Relaxed crystal structures

SmB6O8[B(OH)3](OH)5 (P-1), relaxed in r2SCAN+rVV10:
{"group": "P-1", "cell": {"a": 6.792, "b": 7.124, "c": 12.28, "alpha": 92.61, "beta": 99.62, "gamma": 102.22}, "sites": [["Sm", "2i", 0.2106, 0.2401, 0.4544], ["H", "2i", 0.0427, 0.1639, 0.1348], ["H", "2i", 0.0348, 0.6083, 0.0842], ["H", "2i", 0.1297, 0.5662, 0.6447], ["H", "2i", 0.2025, 0.7405, 0.2244], ["H", "2i", 0.2741, 0.5105, 0.8746], ["H", "2i", 0.3938, 0.2356, 0.0875], ["H", "2i", 0.45, 0.1728, 0.9099], ["H", "2i", 0.4845, 0.9735, 0.6366], ["B", "2i", 0.0661, 0.8295, 0.3625], ["B", "2i", 0.1212, 0.0071, 0.7801], ["B", "2i", 0.2655, 0.7561, 0.5447], ["B", "2i", 0.2808, 0.6666, 0.0144], ["B", "2i", 0.3231, 0.2941, 0.7073], ["B", "2i", 0.3432, 0.6241, 0.3681], ["B", "2i", 0.4091, 0.4014, 0.225], ["O", "2i", 0.0443, 1.0005, 0.3055], ["O", "2i", 0.1005, 0.8993, 0.8667], ["O", "2i", 0.1217, 0.6923, 0.6191], ["O", "2i", 0.1261, 0.3042, 0.6392], ["O", "2i", 0.1659, 0.8932, 0.4771], ["O", "2i", 0.1878, 0.5276, 0.9301], ["O", "2i", 0.1752, 0.6935, 0.098], ["O", "2i", 0.2059, 0.7388, 0.3068], ["O", "2i", 0.2859, 0.5915, 0.4743], ["O", "2i", 0.3018, 0.1338, 0.7782], ["O", "2i", 0.302, 0.4333, 0.308], ["O", "2i", 0.3209, 0.2498, 0.1495], ["O", "2i", 0.4107, 0.4735, 0.7796], ["O", "2i", 0.4494, 0.2703, 0.6243], ["O", "2i", 0.4751, 0.8479, 0.5999], ["O", "2i", 0.4765, 0.7653, 0.0172]]}

Sm4O4Se3 (Amm2), relaxed in r2SCAN+rVV10:
{"group": "Amm2", "cell": {"a": 8.372, "b": 3.933, "c": 12.658}, "sites": [["Sm", "2a", 0, 0, 0], ["Sm", "2b", 0.5, 0, 0.0175], ["Sm", "4c", 0.2367, 0, 0.682], ["O", "2a", 0, 0, 0.5875], ["O", "2b", 0.5, 0, 0.6161], ["O", "4c", 0.2441, 0, 0.0862], ["Se", "2a", 0, 0, 0.3109], ["Se", "4c", 0.3524, 0, 0.3553]]}

Sm3GaO6 (Cmc21), relaxed in r2SCAN+rVV10:
{"group": "Cmc2_1", "cell": {"a": 9.04, "b": 11.325, "c": 5.513}, "sites": [["Sm", "4a", 0, 0.1037, 0], ["Sm", "8b", 0.1925, 0.3943, 0.0456], ["Ga", "4a", 0, 0.3079, 0.578], ["O", "4a", 0, 0.284, 0.2487], ["O", "4a", 0, 0.4598, 0.7126], ["O", "8b", 0.1558, 0.2389, 0.7492], ["O", "8b", 0.1596, 0.0144, 0.2742]]}

Sm3TaO7 (C2221), relaxed in r2SCAN+rVV10:
{"group": "C222_1", "cell": {"a": 7.609, "b": 10.682, "c": 7.561}, "sites": [["Sm", "4a", 0.0289, 0, 0], ["Sm", "8c", 0.2324, 0.2688, 0.7579], ["Ta", "4a", 0.5015, 0, 0], ["O", "4b", 0, 0.1296, 0.25], ["O", "4b", 0, 0.5622, 0.25], ["O", "4b", 0, 0.8633, 0.25], ["O", "8c", 0.1793, 0.3739, 0.04], ["O", "8c", 0.201, 0.3785, 0.4761]]}

Sm2Be2GeO7 (P-421m), relaxed in r2SCAN+rVV10:
{"group": "P-42_1m", "cell": {"a": 7.485, "c": 4.832}, "sites": [["Sm", "4e", 0.1588, 0.6588, 0.4955], ["Be", "4e", 0.3656, 0.8656, 0.0437], ["Ge", "2a", 0, 0, 0], ["O", "2c", 0, 0.5, 0.8247], ["O", "4e", 0.3578, 0.8578, 0.718], ["O", "8f", 0.0787, 0.1724, 0.7899]]}

Sm3WO6(BO3) (P63), relaxed in r2SCAN+rVV10:
{"group": "P6_3", "cell": {"a": 8.571, "c": 5.434}, "sites": [["Sm", "6c", 0.0849, 0.359, 0], ["W", "2b", "1/3", "2/3", 0.4586], ["B", "2a", 0, 0, 0.344], ["O", "6c", 0.0478, 0.1784, 0.3528], ["O", "6c", 0.1365, 0.6211, 0.2284], ["O", "6c", 0.1969, 0.7271, 0.665]]}

SmAl3(BO3)4 (R32), relaxed in r2SCAN+rVV10:
{"group": "R32", "cell": {"a": 9.308, "c": 7.24}, "sites": [["Sm", "3a", 0, 0, 0], ["Al", "9d", 0.5562, 0, 0], ["B", "3b", 0, 0, 0.5], ["B", "9e", 0.4418, 0, 0.5], ["O", "9e", 0.5904, 0, 0.5], ["O", "9e", 0.8512, 0, 0.5], ["O", "18f", 0.0339, 0.2194, 0.1907]]}

Ca4SmO(BO3)3 (Cm), relaxed in r2SCAN+rVV10:
{"group": "Cm", "cell": {"a": 8.066, "b": 15.925, "c": 3.561, "beta": 101.34}, "sites": [["Ca", "4b", 0, 0.1128, 0], ["Ca", "4b", 0.1245, 0.3171, 0.3299], ["Sm", "2a", 0.3578, 0, 0.6688], ["B", "2a", 0.7355, 0, 0.3731], ["B", "4b", 0.3119, 0.194, 0.757], ["O", "2a", 0.1814, 0, 0.0884], ["O", "2a", 0.5614, 0, 0.2733], ["O", "4b", 0.155, 0.1705, 0.5586], ["O", "4b", 0.3217, 0.4249, 0.4227], ["O", "4b", 0.329, 0.2685, 0.9549], ["O", "4b", 0.4513, 0.1434, 0.7532]]}

BaSrSm4O8 (Pmc21), relaxed in r2SCAN+rVV10:
{"group": "Pmc2_1", "cell": {"a": 3.528, "b": 12.225, "c": 10.277}, "sites": [["Ba", "2a", 0, 0.1012, 0], ["Sr", "2b", 0.5, 0.397, 0.5007], ["Sm", "2a", 0, 0.1452, 0.6658], ["Sm", "2a", 0, 0.3652, 0.1803], ["Sm", "2b", 0.5, 0.1386, 0.3258], ["Sm", "2b", 0.5, 0.3647, 0.836], ["O", "2a", 0, 0.0311, 0.2638], ["O", "2a", 0, 0.268, 0.3848], ["O", "2a", 0, 0.3356, 0.6785], ["O", "2a", 0, 0.4314, 0.9689], ["O", "2b", 0.5, 0.0788, 0.5376], ["O", "2b", 0.5, 0.1768, 0.8176], ["O", "2b", 0.5, 0.2364, 0.1265], ["O", "2b", 0.5, 0.4631, 0.2516]]}

Sm(CO3)(OH) (P212121), relaxed in r2SCAN+rVV10:
{"group": "P2_12_12_1", "cell": {"a": 4.884, "b": 7.108, "c": 8.303}, "sites": [["Sm", "4a", -0.0017, 0.1082, 0.1663], ["H", "4a", 0.1362, 0.7501, 0.0239], ["C", "4a", 0.0022, 0.5522, 0.6792], ["O", "4a", 0.0031, 0.9525, 0.6933], ["O", "4a", 0.003, 0.2891, 0.3988], ["O", "4a", 0.2213, 0.099, 0.8913], ["O", "4a", 0.2337, 0.5965, 0.6157]]}

SmPO4 (P6222), relaxed in r2SCAN+rVV10:
{"group": "P6_222", "cell": {"a": 7.011, "c": 6.285}, "sites": [["Sm", "3c", 0.5, 0, 0], ["P", "3d", 0.5, 0, 0.5], ["O", "12k", 0.1382, 0.4448, 0.3171]]}
